Relaxed surfaces of Pt6PdSb (Fm-3m)

Miller indices refer to the conventional cell with roughly a = 8.0 Å. A slab's termination, or an adsorbate's site, needn't be the most stable one. Unless it was free, the lattice is the bulk crystal's, which may come from another functional.

A (111) slab (3 Pd, 18 Pt and 3 Sb atoms), relaxed in r2SCAN with the first 8 atoms held:
24
Lattice="5.638 0 0 -2.819 4.8827 0 0 0 25.7886" pbc="T T F"
Pt 1.41 0.814 11.743
Pt 4.229 0.814 11.743
Pd 0 3.255 11.743
Pt 2.819 3.255 11.743
Sb 0 0 14.045
Pt 2.819 0 14.045
Pt -1.41 2.441 14.045
Pt 1.41 2.441 14.045
Pd 0 0 7.095
Pt -1.391 2.452 7.109
Pt 1.391 2.452 7.109
Pt 0 4.861 7.109
Sb 2.819 1.628 9.215
Pt 0 1.623 9.485
Pt -1.413 4.071 9.485
Pt 1.413 4.071 9.485
Pt 0 1.636 16.347
Pd 2.819 1.628 16.316
Pt -1.403 4.065 16.347
Pt 1.403 4.065 16.347
Pt 1.421 0.82 18.613
Pt 4.217 0.82 18.613
Pt 2.819 3.242 18.613
Sb 0 3.255 18.75

A (110) slab (8 Pd, 48 Pt and 8 Sb atoms), relaxed in r2SCAN with the first 32 atoms held:
64
Lattice="7.9734 0 0 0 11.2761 0 0 0 24.1466" pbc="T T F"
Pt 0 0 9.959
Pt 3.987 0 9.959
Sb 0 2.819 9.959
Pd 3.987 2.819 9.959
Pt 0 5.638 9.959
Pt 3.987 5.638 9.959
Sb 0 8.457 9.959
Pd 3.987 8.457 9.959
Pt 1.993 1.41 11.369
Pt 5.98 1.41 11.369
Pt 1.993 4.229 11.369
Pt 5.98 4.229 11.369
Pt 1.993 7.048 11.369
Pt 5.98 7.048 11.369
Pt 1.993 9.867 11.369
Pt 5.98 9.867 11.369
Pd 0 0 12.778
Sb 3.987 0 12.778
Pt 0 2.819 12.778
Pt 3.987 2.819 12.778
Pd 0 5.638 12.778
Sb 3.987 5.638 12.778
Pt 0 8.457 12.778
Pt 3.987 8.457 12.778
Pt 1.993 1.41 14.188
Pt 5.98 1.41 14.188
Pt 1.993 4.229 14.188
Pt 5.98 4.229 14.188
Pt 1.993 7.048 14.188
Pt 5.98 7.048 14.188
Pt 1.993 9.867 14.188
Pt 5.98 9.867 14.188
Sb 3.987 5.641 7.082
Sb 3.987 11.274 7.082
Pd 0 0.002 7.23
Pt 3.987 2.819 7.242
Pd 0 5.637 7.23
Pt 3.987 8.457 7.243
Pt 0 2.819 7.408
Pt 0 8.457 7.401
Pt 2.061 1.377 8.434
Pt 5.912 1.377 8.434
Pt 2.061 4.261 8.434
Pt 5.912 4.261 8.434
Pt 2.06 7.014 8.425
Pt 5.913 7.014 8.425
Pt 2.06 9.9 8.425
Pt 5.913 9.9 8.425
Pt 0 5.701 15.586
Pt 3.987 5.691 15.628
Pt 0 11.213 15.586
Pt 3.987 11.223 15.628
Pd 3.987 2.819 15.711
Pd 3.987 8.457 15.724
Sb 0 2.819 15.955
Pt 1.925 7.076 16.839
Pt 6.049 7.076 16.839
Pt 1.925 9.839 16.839
Pt 6.049 9.839 16.839
Pt 2.008 1.346 16.854
Pt 5.965 1.346 16.854
Pt 2.008 4.292 16.854
Pt 5.965 4.292 16.854
Sb 0 8.457 17.918

A (331) slab (6 Pd, 36 Pt and 6 Sb atoms), relaxed in r2SCAN with the first 20 atoms held:
48
Lattice="5.638 0 0 2.819 12.2878 0 0 0 25.2553" pbc="T T F"
Pt 1.41 2.91 10.798
Pt 4.229 2.91 10.798
Pt 2.819 9.054 10.798
Pd 5.638 9.054 10.798
Pt 2.819 5.174 11.713
Sb 5.638 5.174 11.713
Pt 4.229 11.318 11.713
Pt 7.048 11.318 11.713
Pt 2.819 1.293 12.628
Pd 5.638 1.293 12.628
Pt 4.229 7.437 12.628
Pt 7.048 7.437 12.628
Pt 1.41 3.557 13.542
Pt 4.229 3.557 13.542
Sb 2.819 9.701 13.542
Pt 5.638 9.701 13.542
Pd 2.819 5.821 14.457
Pt 5.638 5.821 14.457
Pt 4.229 11.964 14.457
Pt 7.048 11.964 14.457
Pd 5.637 0.226 7.289
Pt 2.817 0.215 7.457
Pt 1.38 2.444 8.065
Pt 4.256 2.443 8.064
Sb 2.818 8.426 8.088
Pt 5.638 8.426 8.2
Pd 2.819 4.573 8.874
Pt 5.637 4.58 8.945
Pt 4.208 10.63 8.856
Pt 7.066 10.631 8.857
Pt 4.214 6.755 9.797
Pt 7.061 6.756 9.797
Pt 5.638 0.584 9.94
Sb 2.819 0.752 9.943
Pt 4.246 8.035 15.262
Pt 7.033 8.034 15.261
Pt 5.634 2.006 15.392
Sb 2.814 2.068 15.885
Pt 1.369 4.283 16.294
Pt 4.257 4.284 16.292
Pt 2.813 10.204 16.362
Pd 5.633 10.252 16.402
Pt 1.368 0.178 17.039
Pt 4.255 0.178 17.04
Pt 2.811 6.264 17.267
Pt 6.975 8.349 17.828
Pt 4.273 8.355 17.83
Sb 5.628 5.945 18.02

A (311) slab (5 Pd, 30 Pt and 5 Sb atoms), relaxed in r2SCAN with the first 16 atoms held:
40
Lattice="5.638 0 0 -2.819 9.3496 0 0 0 25.0983" pbc="T T F"
Pt 0 2.55 10.746
Sb 2.819 2.55 10.746
Pt -1.41 7.225 10.746
Pt 1.41 7.225 10.746
Pt 1.41 0.425 11.948
Pt 4.229 0.425 11.948
Pd 0 5.1 11.948
Pt 2.819 5.1 11.948
Pt 1.41 2.975 13.15
Pt 4.229 2.975 13.15
Pt 0 7.65 13.15
Sb 2.819 7.65 13.15
Pt 0 0.85 14.352
Pd 2.819 0.85 14.352
Pt -1.41 5.525 14.352
Pt 1.41 5.525 14.352
Sb 0 6.635 6.575
Pd 2.819 4.133 7.379
Pt 0 4.193 7.405
Pt -1.412 8.637 7.414
Pt 1.412 8.637 7.414
Pt 1.407 1.97 8.305
Pt 4.232 1.97 8.305
Pt 2.819 6.645 8.452
Pt -1.39 4.7 9.626
Pt 1.39 4.7 9.626
Pt 0 9.286 9.62
Pd 2.819 9.322 9.593
Sb 0 3.413 15.547
Pt 2.819 3.388 15.469
Pt -1.399 8.103 15.555
Pt 1.399 8.103 15.555
Pt 1.441 1.376 16.822
Pt 4.197 1.376 16.822
Pd 2.819 6.102 16.852
Pt 0 6.187 16.954
Pt 1.396 3.995 17.71
Pt 4.242 3.995 17.71
Pt 2.819 8.671 17.801
Sb 0 8.61 18.001
